Relaxed crystal structures

Ba2La2O5 (Pnma), relaxed in HSE06:
{"group": "Pnma", "cell": {"a": 6.562, "b": 17.232, "c": 6.587}, "sites": [["Ba", "8d", 0.0412, 0.1112, 0.48], ["La", "4a", 0, 0, 0], ["La", "4c", 0.0553, 0.25, 0.9502], ["O", "4c", 0.4042, 0.25, 0.866], ["O", "8d", 0.0498, 0.6394, 0.9027], ["O", "8d", 0.1984, 0.5231, 0.3011]]}

Ba3Lu4O9 (R3), relaxed in HSE06:
{"group": "R3", "cell": {"a": 6.006, "c": 24.948}, "sites": [["Ba", "3a", 0, 0, 0], ["Ba", "3a", 0, 0, 0.1631], ["Ba", "3a", 0, 0, 0.5854], ["Lu", "3a", 0, 0, 0.2993], ["Lu", "3a", 0, 0, 0.424], ["Lu", "3a", 0, 0, 0.7378], ["Lu", "3a", 0, 0, 0.8626], ["O", "9b", 0.0014, 0.5483, 0.5814], ["O", "9b", 0.0143, 0.4388, 0.0251], ["O", "9b", 0.1077, 0.7571, 0.4682]]}

BaMgO2 (P3121), relaxed in HSE06:
{"group": "P3_121", "cell": {"a": 5.893, "c": 6.743}, "sites": [["Ba", "3a", 0.3458, 0, "1/3"], ["Mg", "3b", 0.4251, 0, "5/6"], ["O", "6c", 0.1292, 0.7017, 0.9591]]}

Ba3Sb2O6 (P-1), relaxed in HSE06:
{"group": "P-1", "cell": {"a": 6.195, "b": 9.828, "c": 12.182, "alpha": 104.7, "beta": 90.33, "gamma": 108.31}, "sites": [["Ba", "1a", 0, 0, 0], ["Ba", "2i", 0.1565, 0.2799, 0.7902], ["Ba", "2i", 0.2125, 0.3995, 0.2033], ["Ba", "2i", 0.3862, 0.7859, 0.4348], ["Ba", "2i", 0.4844, 0.9617, 0.7977], ["Sb", "2i", 0.0417, 0.0932, 0.3743], ["Sb", "2i", 0.2398, 0.496, 0.583], ["Sb", "2i", 0.3168, 0.6678, 0.9926], ["O", "2i", 0.007, 0.5655, 0.3223], ["O", "2i", 0.0289, 0.115, 0.2201], ["O", "2i", 0.0682, 0.7503, 0.0149], ["O", "2i", 0.2005, 0.9474, 0.3403], ["O", "2i", 0.2685, 0.044, 0.6438], ["O", "2i", 0.3683, 0.7088, 0.6495], ["O", "2i", 0.3912, 0.6694, 0.1461], ["O", "2i", 0.4406, 0.4246, 0.6595], ["O", "2i", 0.4367, 0.1573, 0.0173]]}

Ba3Mo2O7 (I4/mmm), relaxed in HSE06:
{"group": "I4/mmm", "cell": {"a": 4.09, "c": 21.16}, "sites": [["Ba", "2a", 0, 0, 0], ["Ba", "4e", 0, 0, 0.1827], ["Mo", "4e", 0, 0, 0.4049], ["O", "2b", 0, 0, 0.5], ["O", "4e", 0, 0, 0.3112], ["O", "8g", 0, 0.5, 0.0948]]}

Ba3Y4O9 (R3), relaxed in HSE06:
{"group": "R3", "cell": {"a": 6.079, "c": 25.397}, "sites": [["Ba", "3a", 0, 0, 0], ["Ba", "3a", 0, 0, 0.1647], ["Ba", "3a", 0, 0, 0.59], ["Y", "3a", 0, 0, 0.2998], ["Y", "3a", 0, 0, 0.4247], ["Y", "3a", 0, 0, 0.7381], ["Y", "3a", 0, 0, 0.863], ["O", "9b", 0.0027, 0.5623, 0.5821], ["O", "9b", 0.015, 0.4315, 0.0253], ["O", "9b", 0.0967, 0.7433, 0.4676]]}
